Relaxed structures from a DFT study of these cases:
- tricarbonyl(trimethylenemethane)ruthenium adsorbed on a full inhibitor layer of CF3COOH (bound by CF3COOH + OH* → C2O2F3* + H2O; 3.4 per nm²) on amorphous SiO2 with 4.1 OH per nm²
- the reaction O-H* + Ru(tmm)(CO)3 → O-Ru(CO)3(tmm·H)* (Ru(tmm)(CO)3 = tricarbonyl(trimethylenemethane)ruthenium) at a full inhibitor layer of CF3COOH (bound by CF3COOH + OH* → C2O2F3* + H2O; 3.4 per nm²) on amorphous SiO2 with 4.1 OH per nm²
- the reaction [C2F3O2]* + Ru(tmm)(CO)3 → [C2F3O2]Ru(tmm)(CO)2* + CO (Ru(tmm)(CO)3 = tricarbonyl(trimethylenemethane)ruthenium) at a full inhibitor layer of CF3COOH (bound by CF3COOH + OH* → C2O2F3* + H2O; 3.4 per nm²) on amorphous SiO2 with 4.1 OH per nm²
- the reaction Ru(tmm)(CO)3 → Ru(tmm)(CO)2* + CO (Ru(tmm)(CO)3 = tricarbonyl(trimethylenemethane)ruthenium) at a full inhibitor layer of CF3COOH (bound by CF3COOH + OH* → C2O2F3* + H2O; 3.4 per nm²) on amorphous SiO2 with 4.1 OH per nm²
- tricarbonyl(trimethylenemethane)ruthenium adsorbed on a full inhibitor layer of CF3COOH (bound by CF3COOH + OH* → C2O2F3* + H2O; 3.4 per nm²), less one molecule per cell, on amorphous SiO2 with 4.1 OH per nm²
- the reaction O-H* + Ru(tmm)(CO)3 → O-Ru(CO)3(tmm·H)* (Ru(tmm)(CO)3 = tricarbonyl(trimethylenemethane)ruthenium) at a full inhibitor layer of CF3COOH (bound by CF3COOH + OH* → C2O2F3* + H2O; 3.4 per nm²), less one molecule per cell, on amorphous SiO2 with 4.1 OH per nm²
- the reaction [C2F3O2]* + Ru(tmm)(CO)3 → [C2F3O2]Ru(tmm)(CO)2* + CO (Ru(tmm)(CO)3 = tricarbonyl(trimethylenemethane)ruthenium) at a full inhibitor layer of CF3COOH (bound by CF3COOH + OH* → C2O2F3* + H2O; 3.4 per nm²), less one molecule per cell, on amorphous SiO2 with 4.1 OH per nm²
- the reaction Ru(tmm)(CO)3 → Ru(tmm)(CO)2* + CO (Ru(tmm)(CO)3 = tricarbonyl(trimethylenemethane)ruthenium) at a full inhibitor layer of CF3COOH (bound by CF3COOH + OH* → C2O2F3* + H2O; 3.4 per nm²), less one molecule per cell, on amorphous SiO2 with 4.1 OH per nm²

They can include metastable forms and reference structures, such as a clean host or a free molecule. Learned potentials proposed many of the starting structures, and made any amorphous part.

A slab (C10F15H7O65Si29), relaxed in r2SCAN+rVV10 with the first 34 atoms held:
126
Lattice="12.0481 0 0 -0.1842 12.0409 0 0 0 27.5" pbc="T T F"
H 6.495 8.504 6
H 1.397 2.37 6.221
H 5.891 4.253 6.189
H 11.44 11.547 6.235
O 0.269 11.591 6.618
O 0.771 2.226 6.933
O 8.161 3.645 7.092
H 10.633 4.226 7.212
Si 6.606 3.958 7.436
Si 6.571 8.685 7.449
Si 0.771 0.764 7.654
O 7.192 10.182 7.743
H 2.94 4.14 7.884
Si 9.444 3.98 8.027
O 5.941 2.668 8.148
O 7.549 7.546 8.092
O 5.076 8.57 8.086
O 2.237 0.405 8.21
O 6.488 5.182 8.481
O 9.145 0.083 8.704
O 11.695 0.874 8.784
O 9.067 5.368 8.81
O 3.884 10.753 8.875
O 9.703 2.679 8.951
Si 7.654 6.183 8.968
Si 7.948 10.878 9
Si 3.326 0.06 9.347
Si 10.2 1.178 9.301
Si 4.285 9.267 9.312
O 8.806 9.659 9.647
O 2.968 8.441 9.835
O 6.863 11.426 10.101
O 5.329 9.28 10.562
O 2.308 11.819 10.685
Si 3.007 4.299 9.327
O 3.002 5.895 9.459
O 4.47 1.165 9.656
Si 5.35 2.52 9.655
O 4.379 3.754 9.986
O 1.801 3.579 10.135
O 7.321 6.448 10.52
Si 2.84 7.022 10.576
O 6.535 2.63 10.767
O 10.335 1.112 10.908
Si 9.195 9.483 11.218
O 1.399 6.772 11.284
O 10.674 10.019 11.497
O 11.742 3.293 11.553
O 4.128 7.032 11.576
O 9.036 3.192 11.747
Si 1.317 3.313 11.662
O 9.018 7.968 11.733
Si 7.106 11.493 11.711
Si 10.456 2.393 11.907
Si 4.975 8.388 11.922
Si 7.597 2.467 11.968
Si 7.685 7.075 11.954
Si 2.002 0.286 12.137
O 7.918 0.886 12.087
O 8.174 10.368 12.093
O 1.963 1.92 12.209
O 0.312 11.812 12.313
O 6.415 7.928 12.51
O 1.745 4.574 12.615
O 5.87 11.296 12.743
Si 1.212 6.109 12.766
Si 11.399 10.634 12.802
O 4.02 9.236 12.905
O 8.041 5.915 13.015
O 2.768 11.585 13.214
O 10.716 1.876 13.412
O 11.75 6.049 13.403
O 0.168 9.387 13.414
O 7.052 2.872 13.45
O 1.926 7.256 13.678
O 10.326 11.316 13.838
Si 3.353 10.273 13.963
Si 10.221 0.751 14.436
Si 1.127 8.499 14.372
Si 5.868 11.399 14.377
F 4.597 5.65 14.453
Si 8.583 5.613 14.493
O 9.205 4.131 14.591
O 6.138 0.888 14.837
Si 7.324 1.966 14.772
O 8.706 1.127 14.856
Si 11.315 6.477 14.917
O 2.261 9.513 14.891
O 7.197 10.561 14.919
O 4.527 10.758 14.949
O 9.721 6.667 14.964
O 1.065 0.465 15.194
O 0.095 7.78 15.415
H 9.496 3.845 15.481
O 1.768 5.035 15.521
O 7.258 5.672 15.496
O 6.605 7.834 15.522
F 9.347 9.248 15.497
C 6.367 6.665 15.58
C 4.928 6.109 15.674
O 11.007 0.829 15.899
O 11.632 5.262 16.027
F 4.078 7.069 16.014
C 0.231 0.482 16.056
O 7.082 2.836 16.16
C 0.827 4.827 16.231
C 7.392 10.428 16.235
F 4.831 5.106 16.544
C 8.724 9.726 16.571
C 7.871 3.206 17.149
O 9.069 3.318 17.117
F 9.534 10.638 17.144
O 6.686 10.854 17.099
F 0.091 2.944 17.447
F 8.537 8.739 17.443
F 0.473 10.704 17.447
C 0.561 0.005 17.489
C 0.918 4.002 17.53
F 2.152 3.566 17.721
F 1.733 0.499 17.879
F 11.679 0.331 18.379
F 5.853 3.082 18.435
C 7.084 3.578 18.43
F 7.009 4.917 18.501
F 0.545 4.741 18.576
F 7.738 3.135 19.499

A slab (C10F15H7O65Si29), relaxed in r2SCAN+rVV10 with the first 34 atoms held:
126
Lattice="12.0481 0 0 -0.1842 12.0409 0 0 0 27.5" pbc="T T F"
H 6.495 8.504 6
H 1.397 2.37 6.221
H 5.891 4.253 6.189
H 11.44 11.547 6.235
O 0.269 11.591 6.618
O 0.771 2.226 6.933
O 8.161 3.645 7.092
H 10.633 4.226 7.212
Si 6.606 3.958 7.436
Si 6.571 8.685 7.449
Si 0.771 0.764 7.654
O 7.192 10.182 7.743
H 2.94 4.14 7.884
Si 9.444 3.98 8.027
O 5.941 2.668 8.148
O 7.549 7.546 8.092
O 5.076 8.57 8.086
O 2.237 0.405 8.21
O 6.488 5.182 8.481
O 9.145 0.083 8.704
O 11.695 0.874 8.784
O 9.067 5.368 8.81
O 3.884 10.753 8.875
O 9.703 2.679 8.951
Si 7.654 6.183 8.968
Si 7.948 10.878 9
Si 3.326 0.06 9.347
Si 10.2 1.178 9.301
Si 4.285 9.267 9.312
O 8.806 9.659 9.647
O 2.968 8.441 9.835
O 6.863 11.426 10.101
O 5.329 9.28 10.562
O 2.308 11.819 10.685
Si 3.007 4.299 9.327
O 3.006 5.895 9.458
O 4.471 1.164 9.658
Si 5.351 2.519 9.655
O 4.377 3.751 9.987
O 1.8 3.583 10.137
O 7.319 6.451 10.519
Si 2.842 7.021 10.575
O 6.536 2.631 10.767
O 10.337 1.113 10.909
Si 9.196 9.484 11.217
O 1.401 6.769 11.283
O 10.675 10.022 11.494
O 11.743 3.292 11.559
O 4.129 7.031 11.577
Si 1.318 3.314 11.665
O 9.02 7.969 11.733
Si 7.106 11.493 11.711
O 9.036 3.19 11.752
Si 10.457 2.392 11.91
Si 4.976 8.389 11.922
Si 7.597 2.465 11.969
Si 7.686 7.077 11.952
Si 2.004 0.286 12.138
O 7.92 0.885 12.086
O 8.173 10.367 12.093
O 1.965 1.92 12.21
O 0.314 11.813 12.317
O 6.415 7.929 12.51
O 1.746 4.573 12.62
O 5.87 11.298 12.743
Si 1.213 6.109 12.766
Si 11.4 10.635 12.801
O 4.019 9.236 12.904
O 8.044 5.915 13.009
O 2.772 11.588 13.216
O 10.717 1.873 13.416
O 11.75 6.049 13.401
O 0.168 9.385 13.41
O 7.05 2.868 13.451
O 1.925 7.255 13.678
O 10.324 11.313 13.837
Si 3.354 10.273 13.964
Si 10.219 0.747 14.437
F 4.588 5.635 14.442
Si 1.127 8.5 14.37
Si 5.869 11.397 14.378
Si 8.582 5.612 14.488
O 9.203 4.13 14.588
O 6.138 0.883 14.845
Si 7.322 1.964 14.774
O 8.706 1.126 14.859
Si 11.315 6.478 14.915
O 2.261 9.513 14.89
O 7.201 10.556 14.913
O 9.72 6.663 14.963
O 4.53 10.753 14.951
O 1.051 0.407 15.208
O 0.093 7.781 15.413
H 9.493 3.856 15.482
O 1.776 5.046 15.543
O 7.252 5.67 15.487
O 6.587 7.828 15.496
F 9.345 9.231 15.461
C 6.357 6.659 15.564
C 4.92 6.098 15.661
O 11 0.82 15.904
O 11.632 5.263 16.024
F 4.067 7.056 16.001
C 0.216 0.453 16.068
O 7.08 2.834 16.162
C 0.826 4.83 16.239
C 7.408 10.42 16.227
F 4.827 5.096 16.534
C 8.732 9.694 16.547
C 7.855 3.234 17.149
O 9.051 3.372 17.124
F 9.557 10.58 17.136
O 6.715 10.85 17.099
F 0.061 2.951 17.445
F 8.533 8.691 17.398
C 0.903 3.995 17.532
F 0.442 10.691 17.487
C 0.354 12.034 17.508
F 2.131 3.539 17.722
F 1.714 0.484 17.892
F 11.658 0.34 18.391
F 5.827 3.097 18.417
C 7.055 3.599 18.423
F 6.973 4.938 18.499
F 0.542 4.736 18.582
F 7.703 3.156 19.496

A slab (C17F15H13O68RuSi29), relaxed in r2SCAN+rVV10 with the first 34 atoms held:
143
Lattice="12.0481 0 0 -0.1842 12.0409 0 0 0 30" pbc="T T F"
H 6.495 8.504 6
H 1.397 2.37 6.221
H 5.891 4.253 6.189
H 11.44 11.547 6.235
O 0.269 11.591 6.618
O 0.771 2.226 6.933
O 8.161 3.645 7.092
H 10.633 4.226 7.212
Si 6.606 3.958 7.436
Si 6.571 8.685 7.449
Si 0.771 0.764 7.654
O 7.192 10.182 7.744
H 2.94 4.14 7.884
Si 9.444 3.98 8.027
O 5.941 2.668 8.148
O 7.549 7.546 8.092
O 5.076 8.57 8.086
O 2.237 0.405 8.21
O 6.488 5.182 8.481
O 9.145 0.083 8.704
O 11.695 0.874 8.784
O 9.067 5.368 8.81
O 3.884 10.753 8.875
O 9.703 2.679 8.951
Si 7.654 6.183 8.968
Si 7.948 10.878 9.001
Si 3.326 0.06 9.346
Si 10.2 1.178 9.301
Si 4.285 9.267 9.312
O 8.806 9.659 9.647
O 2.968 8.441 9.835
O 6.863 11.426 10.101
O 5.329 9.28 10.562
O 2.308 11.819 10.685
Si 3.022 4.303 9.323
O 3.029 5.898 9.457
O 4.469 1.165 9.662
Si 5.355 2.518 9.653
O 4.386 3.752 9.988
O 1.814 3.579 10.122
O 7.344 6.429 10.525
Si 2.846 7.02 10.575
O 6.553 2.636 10.742
O 10.346 1.126 10.91
Si 9.196 9.497 11.223
O 1.4 6.744 11.268
O 11.746 3.324 11.505
O 10.658 10.071 11.531
Si 1.32 3.313 11.643
O 4.123 7.041 11.59
O 9.048 7.972 11.714
Si 7.092 11.497 11.714
O 9.032 3.192 11.78
Si 10.471 2.419 11.894
Si 7.722 7.072 11.949
Si 4.998 8.384 11.918
Si 7.584 2.468 11.967
Si 2.021 0.278 12.145
O 7.91 0.889 12.065
O 8.15 10.36 12.094
O 1.955 1.912 12.195
O 0.351 11.791 12.413
O 6.445 7.929 12.463
O 1.771 4.554 12.612
Si 1.222 6.086 12.754
O 5.86 11.32 12.766
O 4.072 9.255 12.913
Si 11.377 10.645 12.863
O 8.084 5.928 13.024
O 2.811 11.615 13.244
O 10.817 1.918 13.388
O 6.959 2.877 13.416
O 11.776 5.983 13.42
O 0.099 9.36 13.464
O 1.922 7.251 13.65
O 10.295 11.378 13.862
Si 3.381 10.269 13.964
Si 10.236 0.843 14.419
Si 1.113 8.478 14.368
Si 5.906 11.404 14.404
F 4.504 5.422 14.497
Si 8.569 5.577 14.513
F 9.171 8.9 14.527
O 9.107 4.058 14.608
O 8.71 1.252 14.71
Si 7.3 2.026 14.762
O 2.269 9.497 14.84
O 6.175 0.877 14.883
Si 11.365 6.387 14.947
O 7.185 10.486 14.876
O 9.773 6.519 15.033
O 4.549 10.751 15.001
O 3.638 2.42 15.135
O 6.409 7.762 15.112
C 2.541 2.197 15.253
C 6.266 6.619 15.419
O 0.134 7.708 15.426
H 9.426 3.787 15.495
O 7.23 5.693 15.491
O 1.857 5.024 15.67
C 4.865 6.018 15.653
C 9.048 9.352 15.783
C 8.109 10.562 15.825
O 10.968 1.01 15.889
F 3.992 6.983 15.925
O 0.361 11.495 15.914
O 11.701 5.205 16.075
O 7.023 2.878 16.153
F 10.258 9.701 16.225
C 0.905 4.872 16.38
C 11.8 0.153 16.474
F 4.833 5.112 16.623
F 8.592 8.387 16.579
O 8.275 11.43 16.626
H 2.505 0.117 17.077
O 9.011 3.27 17.143
C 7.808 3.22 17.16
H 1.909 9.706 17.164
Ru 4.604 10.607 17.574
C 1.008 4.33 17.821
C 5.601 9.015 17.778
C 3.149 0.016 17.941
F 2.06 3.526 17.947
C 5.913 11.915 17.893
C 11.644 0.177 18.019
C 2.593 9.654 17.998
O 6.109 8.028 18.09
F 11.956 3.68 18.185
O 6.751 0.711 18.341
F 10.423 0.537 18.394
H 3.441 0.935 18.434
F 5.758 3.314 18.419
C 7.031 3.692 18.415
F 7.075 5.036 18.433
F 0.47 1.053 18.535
H 2.654 8.709 18.525
F 11.728 11.011 18.51
F 1.175 5.382 18.639
C 2.897 10.85 18.701
F 7.629 3.242 19.511
C 4.002 10.702 19.62
H 4.367 11.578 20.143
H 4.106 9.765 20.155

A slab (C16F15H13O67RuSi29), relaxed in r2SCAN+rVV10 with the first 34 atoms held:
141
Lattice="12.0481 0 0 -0.1842 12.0409 0 0 0 30" pbc="T T F"
H 6.495 8.504 6
H 1.397 2.37 6.221
H 5.891 4.253 6.189
H 11.44 11.547 6.235
O 0.269 11.591 6.618
O 0.771 2.226 6.933
O 8.161 3.645 7.092
H 10.633 4.226 7.212
Si 6.606 3.958 7.436
Si 6.571 8.685 7.449
Si 0.771 0.764 7.654
O 7.192 10.182 7.744
H 2.94 4.14 7.884
Si 9.444 3.98 8.027
O 5.941 2.668 8.148
O 7.549 7.546 8.092
O 5.076 8.57 8.086
O 2.237 0.405 8.21
O 6.488 5.182 8.481
O 9.145 0.083 8.704
O 11.695 0.874 8.784
O 9.067 5.368 8.81
O 3.884 10.753 8.875
O 9.703 2.679 8.951
Si 7.654 6.183 8.968
Si 7.948 10.878 9.001
Si 3.326 0.06 9.346
Si 10.2 1.178 9.301
Si 4.285 9.267 9.312
O 8.806 9.659 9.647
O 2.968 8.441 9.835
O 6.863 11.426 10.101
O 5.329 9.28 10.562
O 2.308 11.819 10.685
Si 3.019 4.296 9.322
O 3.028 5.891 9.453
O 4.47 1.163 9.663
Si 5.354 2.517 9.652
O 4.384 3.749 9.99
O 1.812 3.557 10.113
O 7.349 6.419 10.529
Si 2.848 7.017 10.567
O 6.556 2.639 10.735
O 10.346 1.122 10.91
O 1.395 6.747 11.246
Si 9.198 9.498 11.222
O 11.747 3.314 11.516
O 10.662 10.065 11.539
Si 1.322 3.304 11.638
O 4.124 7.037 11.583
O 9.051 7.971 11.704
Si 7.091 11.497 11.714
O 9.035 3.19 11.782
Si 10.469 2.411 11.9
Si 7.728 7.071 11.948
Si 5 8.379 11.916
Si 7.584 2.471 11.962
O 7.907 0.891 12.06
O 8.151 10.362 12.093
Si 2.023 0.271 12.15
O 1.947 1.904 12.205
O 0.358 11.77 12.434
O 6.448 7.924 12.461
O 1.779 4.56 12.582
Si 1.227 6.089 12.732
O 5.862 11.323 12.77
O 4.077 9.248 12.917
Si 11.372 10.631 12.878
O 8.107 5.944 13.038
O 2.818 11.607 13.242
O 10.803 1.905 13.396
O 6.95 2.886 13.405
O 11.779 5.986 13.394
O 0.07 9.344 13.505
O 1.926 7.265 13.617
O 10.282 11.365 13.87
Si 3.383 10.261 13.965
Si 10.209 0.83 14.424
F 4.531 5.429 14.407
Si 1.117 8.462 14.375
Si 5.897 11.418 14.407
Si 8.583 5.585 14.527
F 9.039 8.817 14.467
O 9.094 4.055 14.613
O 8.679 1.241 14.696
Si 7.28 2.034 14.753
O 2.266 9.493 14.841
O 6.138 0.899 14.873
Si 11.399 6.349 14.939
O 7.178 10.513 14.889
O 4.55 10.745 15.003
O 9.81 6.491 15.068
O 6.348 7.766 15.113
O 1.882 4.964 15.431
C 6.248 6.616 15.409
O 0.178 7.651 15.442
H 9.411 3.783 15.501
O 7.245 5.726 15.5
C 4.864 5.964 15.601
C 9.003 9.278 15.727
C 8.135 10.538 15.805
O 10.919 1.004 15.9
F 3.963 6.888 15.921
O 11.75 5.076 15.972
O 0.286 11.471 16.045
O 7.01 2.884 16.145
C 0.942 4.617 16.087
F 10.248 9.555 16.108
C 11.693 0.136 16.547
F 1.39 2.367 16.519
F 4.847 5.001 16.514
F 8.526 8.345 16.551
O 8.375 11.392 16.603
H 2.584 0.243 17.017
O 8.987 3.295 17.148
C 7.785 3.228 17.158
C 1.085 3.514 17.155
H 1.868 9.856 17.16
Ru 4.609 10.639 17.558
C 5.544 9.011 17.783
C 3.22 0.128 17.885
F -0.025 3.328 17.857
C 5.967 11.896 17.863
F 2.085 3.81 17.982
C 2.551 9.79 17.995
C 11.422 0.133 18.079
O 6.025 8.011 18.097
O 6.832 0.679 18.3
F 10.341 0.826 18.407
H 3.557 1.043 18.358
F 5.732 3.26 18.414
C 6.993 3.676 18.413
F 6.997 5.02 18.434
H 2.572 8.855 18.541
F 11.09 10.911 18.486
F 0.425 0.658 18.722
C 2.91 10.986 18.672
F 7.603 3.241 19.508
C 4.005 10.806 19.598
H 4.41 11.676 20.103
H 4.062 9.879 20.155

A slab (C10F15H7O65Si29), relaxed in r2SCAN+rVV10 with the first 34 atoms held:
126
Lattice="12.0481 0 0 -0.1842 12.0409 0 0 0 27.5" pbc="T T F"
H 6.495 8.504 6
H 1.397 2.37 6.221
H 5.891 4.253 6.189
H 11.44 11.547 6.235
O 0.269 11.591 6.618
O 0.771 2.226 6.933
O 8.161 3.645 7.092
H 10.633 4.226 7.212
Si 6.606 3.958 7.436
Si 6.571 8.685 7.449
Si 0.771 0.764 7.654
O 7.192 10.182 7.743
H 2.94 4.14 7.884
Si 9.444 3.98 8.027
O 5.941 2.668 8.148
O 7.549 7.546 8.092
O 5.076 8.57 8.086
O 2.237 0.405 8.21
O 6.488 5.182 8.481
O 9.145 0.083 8.704
O 11.695 0.874 8.784
O 9.067 5.368 8.81
O 3.884 10.753 8.875
O 9.703 2.679 8.951
Si 7.654 6.183 8.968
Si 7.948 10.878 9
Si 3.326 0.06 9.347
Si 10.2 1.178 9.301
Si 4.285 9.267 9.312
O 8.806 9.659 9.647
O 2.968 8.441 9.835
O 6.863 11.426 10.101
O 5.329 9.28 10.562
O 2.308 11.819 10.685
Si 2.996 4.297 9.33
O 2.968 5.89 9.481
O 4.466 1.168 9.66
Si 5.349 2.524 9.657
O 4.372 3.757 9.981
O 1.795 3.571 10.142
O 7.328 6.448 10.522
Si 2.835 7.03 10.587
O 6.524 2.644 10.776
O 10.342 1.112 10.904
Si 9.201 9.479 11.214
O 1.394 6.827 11.313
O 10.69 10.01 11.465
O 11.731 3.304 11.553
O 4.125 7.031 11.583
O 9.029 3.191 11.749
Si 1.304 3.317 11.669
O 9.023 7.968 11.739
Si 7.112 11.491 11.714
Si 10.45 2.395 11.901
Si 4.979 8.388 11.919
Si 7.591 2.464 11.974
Si 7.693 7.068 11.961
Si 2.008 0.292 12.134
O 7.924 0.887 12.054
O 8.19 10.373 12.092
O 1.957 1.924 12.215
O 0.324 11.815 12.341
O 6.415 7.924 12.499
O 1.727 4.589 12.614
Si 1.183 6.118 12.763
Si 11.427 10.599 12.773
O 5.894 11.299 12.77
O 4.005 9.245 12.883
O 8.053 5.905 13.015
O 2.751 11.606 13.247
O 0.234 9.348 13.328
O 10.733 1.844 13.387
O 11.722 6.078 13.394
O 7.05 2.84 13.464
O 1.922 7.174 13.766
O 10.361 11.261 13.823
Si 3.355 10.272 13.959
Si 10.228 0.7 14.383
Si 1.129 8.484 14.369
Si 5.881 11.391 14.41
Si 8.579 5.582 14.501
O 9.213 4.108 14.556
O 8.709 1.049 14.767
Si 7.344 1.928 14.783
O 6.13 0.879 14.888
Si 11.295 6.496 14.922
O 2.258 9.507 14.881
O 4.526 10.745 14.947
O 9.7 6.642 15.003
O 7.208 10.584 14.974
H 9.703 3.798 15.339
F 4.466 5.568 15.269
O 6.842 7.848 15.289
O 0.039 7.834 15.389
O 1.021 3.577 15.542
O 7.223 5.642 15.475
F 9.391 9.286 15.503
C 6.491 6.741 15.582
O 11.156 0.777 15.771
O 11.703 5.309 15.984
O 7.308 2.87 16.142
C 5.07 6.436 16.099
F 4.355 7.555 16.133
C 0.724 4.534 16.191
C 7.329 10.249 16.27
O 10.437 2.731 16.641
C 8.74 9.712 16.584
C 11.106 1.728 16.676
F 2.119 6.197 17.067
O 6.507 10.389 17.12
F 9.459 10.717 17.121
C 7.673 2.375 17.334
F 5.109 5.9 17.318
C 1.543 5.027 17.406
F 1.152 0.94 17.474
F 8.681 8.722 17.47
O 7.886 1.229 17.588
F 2.493 4.161 17.722
C 12.017 1.399 17.88
F 8.445 4.564 17.878
C 7.785 3.507 18.379
F 0.765 5.24 18.465
F 11.426 0.466 18.63
F 0.159 2.49 18.617
F 6.561 3.912 18.735
F 8.428 3.078 19.454

A slab (C17F15H13O68RuSi29), relaxed in r2SCAN+rVV10 with the first 34 atoms held:
143
Lattice="12.0481 0 0 -0.1842 12.0409 0 0 0 30" pbc="T T F"
H 6.495 8.504 6
H 1.397 2.37 6.221
H 5.891 4.253 6.189
H 11.44 11.547 6.235
O 0.269 11.591 6.618
O 0.771 2.226 6.933
O 8.161 3.645 7.092
H 10.633 4.226 7.212
Si 6.606 3.958 7.436
Si 6.571 8.685 7.449
Si 0.771 0.764 7.654
O 7.192 10.182 7.744
H 2.94 4.14 7.884
Si 9.444 3.98 8.027
O 5.941 2.668 8.148
O 7.549 7.546 8.092
O 5.076 8.57 8.086
O 2.237 0.405 8.21
O 6.488 5.182 8.481
O 9.145 0.083 8.704
O 11.695 0.874 8.784
O 9.067 5.368 8.81
O 3.884 10.753 8.875
O 9.703 2.679 8.951
Si 7.654 6.183 8.968
Si 7.948 10.878 9.001
Si 3.326 0.06 9.346
Si 10.2 1.178 9.301
Si 4.285 9.267 9.312
O 8.806 9.659 9.647
O 2.968 8.441 9.835
O 6.863 11.426 10.101
O 5.329 9.28 10.562
O 2.308 11.819 10.685
Si 3.002 4.308 9.33
O 2.98 5.901 9.483
O 4.467 1.169 9.662
Si 5.351 2.524 9.66
O 4.375 3.758 9.981
O 1.797 3.595 10.147
O 7.316 6.463 10.517
Si 2.835 7.031 10.599
O 6.527 2.642 10.784
O 10.345 1.111 10.905
Si 9.208 9.478 11.209
O 1.409 6.8 11.343
O 10.7 10.009 11.436
O 11.736 3.304 11.554
O 4.132 7.039 11.588
Si 1.308 3.333 11.671
O 9.023 7.969 11.737
Si 7.126 11.494 11.71
O 9.04 3.19 11.755
Si 10.459 2.391 11.905
Si 4.981 8.395 11.924
Si 7.6 2.467 11.979
Si 7.686 7.076 11.956
Si 2.011 0.308 12.128
O 7.934 0.889 12.057
O 8.201 10.375 12.089
O 1.967 1.938 12.207
O 0.323 11.841 12.334
O 6.42 7.941 12.517
O 1.721 4.58 12.647
Si 11.435 10.608 12.74
Si 1.202 6.118 12.818
O 5.91 11.299 12.768
O 4.008 9.265 12.879
O 8.033 5.903 13.001
O 2.764 11.636 13.243
O 0.272 9.373 13.276
O 10.75 1.836 13.392
O 7.081 2.84 13.477
O 11.739 6.091 13.454
O 1.941 7.223 13.765
O 10.346 11.242 13.783
Si 3.366 10.299 13.95
Si 1.147 8.528 14.349
Si 10.249 0.678 14.377
F 4.549 5.696 14.435
Si 5.905 11.389 14.402
Si 8.577 5.642 14.494
O 9.272 4.194 14.58
O 8.741 1.05 14.788
Si 7.377 1.935 14.798
O 6.184 0.862 14.908
Si 11.254 6.601 14.934
O 9.656 6.777 14.921
O 2.266 9.553 14.879
O 4.543 10.76 14.938
O 7.23 10.529 14.958
O 3.46 2.378 15.199
H 9.834 3.928 15.327
C 2.416 2.036 15.439
O 0.035 7.926 15.372
O 7.226 5.676 15.453
C 6.331 6.647 15.607
O 6.55 7.823 15.627
O 1.629 4.929 15.746
C 4.898 6.068 15.685
O 11.168 0.656 15.764
F 9.43 9.382 15.794
O 7.335 2.908 16.126
F 4.042 6.999 16.101
O 11.545 5.524 16.16
C 7.322 10.39 16.278
O 10.885 2.769 16.49
F 4.815 5.01 16.478
C 0.739 5.166 16.51
C 11.301 1.646 16.622
C 8.654 9.815 16.785
O 6.462 10.746 17.039
C 7.807 2.535 17.325
H 3.698 9.408 17.341
F 9.311 10.791 17.433
O 8.136 1.432 17.642
F 8.437 8.82 17.639
F 8.868 4.601 17.714
F 0.566 0.016 17.782
C -0.008 1.211 17.911
C 0.929 5.216 18.042
H 2.621 10.702 18.092
O 4.807 1.932 18.175
F 0.932 2.104 18.219
C 7.948 3.765 18.248
C 3.494 10.067 18.178
C 5.092 0.841 18.431
F 6.801 4.436 18.355
F 2.049 4.606 18.397
F 1.021 6.516 18.376
F 11.948 4.687 18.698
H 5.415 8.276 18.727
F 11.152 1.159 18.904
Ru 5.356 11.116 18.9
F 8.358 3.401 19.448
C 5.181 8.967 19.531
C 3.962 9.703 19.472
C 6.809 11.585 20.015
C 3.896 10.782 20.436
H 3.042 11.449 20.397
H 5.615 8.744 20.497
O 7.639 11.862 20.76
H 4.307 10.615 21.424
